Relaxed crystal structures

BiMnO4 (I41/amd), relaxed in r2SCAN:
{"group": "I4_1/amd", "origin": 2, "cell": {"a": 7.247, "c": 6.381}, "sites": [["Bi", "4a", 0, 0.75, 0.125], ["Mn", "4b", 0, 0.25, 0.375], ["O", "16h", 0, 0.0725, 0.2027]]}

Li5Mn2BiP2 (I4/mmm), relaxed in r2SCAN:
{"group": "I4/mmm", "cell": {"a": 4.207, "c": 19.317}, "sites": [["Bi", "2a", 0, 0, 0], ["Li", "2b", 0, 0, 0.5], ["Li", "8g", 0, 0.5, 0.1013], ["Mn", "4d", 0, 0.5, 0.25], ["P", "4e", 0, 0, 0.3194]]}

Sr3Mn3BiP3 (Fmmm), relaxed in r2SCAN:
{"group": "Fmmm", "cell": {"a": 5.598, "b": 17.005, "c": 20.766}, "sites": [["Bi", "8h", 0, 0.3504, 0], ["Sr", "16m", 0, 0.1726, 0.1011], ["Sr", "8i", 0, 0, 0.3932], ["P", "8i", 0, 0, 0.1795], ["P", "16m", 0, 0.3337, 0.1845], ["Mn", "16k", 0.25, 0.083, 0.25], ["Mn", "8f", 0.25, 0.25, 0.25]]}

Sr3BiMn3N3 (Fmmm), relaxed in r2SCAN:
{"group": "Fmmm", "cell": {"a": 5.061, "b": 15.366, "c": 19.802}, "sites": [["Bi", "8h", 0, 0.3539, 0], ["Sr", "16m", 0, 0.1714, 0.1088], ["Sr", "8i", 0, 0, 0.3824], ["N", "8i", 0, 0, 0.1919], ["N", "16m", 0, 0.3336, 0.1967], ["Mn", "16k", 0.25, 0.0837, 0.25], ["Mn", "8f", 0.25, 0.25, 0.25]]}

Ba3BiMn3N3 (Fmmm), relaxed in r2SCAN:
{"group": "Fmmm", "cell": {"a": 5.184, "b": 15.69, "c": 20.838}, "sites": [["Bi", "8h", 0, 0.3542, 0], ["Ba", "16m", 0, 0.173, 0.1104], ["Ba", "8i", 0, 0, 0.3802], ["N", "8i", 0, 0, 0.1981], ["N", "16m", 0, 0.3335, 0.2011], ["Mn", "16k", 0.25, 0.0841, 0.25], ["Mn", "8f", 0.25, 0.25, 0.25]]}

Li5Mn2BiN2 (Cmcm), relaxed in r2SCAN:
{"group": "Cmcm", "cell": {"a": 5.06, "b": 24.042, "c": 5.06}, "sites": [["Mn", "8e", 0.2508, 0, 0], ["N", "4c", 0, 0.5477, 0.25], ["N", "4c", 0, 0.9528, 0.25], ["Bi", "4c", 0, 0.1903, 0.25], ["Li", "16h", 0.2423, 0.1034, 0.0079], ["Li", "4c", 0, 0.75, 0.25]]}

Ra3BiMn3N3 (Fmmm), relaxed in r2SCAN:
{"group": "Fmmm", "cell": {"a": 5.292, "b": 15.984, "c": 21.33}, "sites": [["Bi", "8h", 0, 0.3535, 0], ["Ra", "16m", 0, 0.1714, 0.1106], ["Ra", "8i", 0, 0, 0.3796], ["N", "8i", 0, 0, 0.2004], ["N", "16m", 0, 0.3337, 0.2034], ["Mn", "16k", 0.25, 0.0844, 0.25], ["Mn", "8f", 0.25, 0.25, 0.25]]}
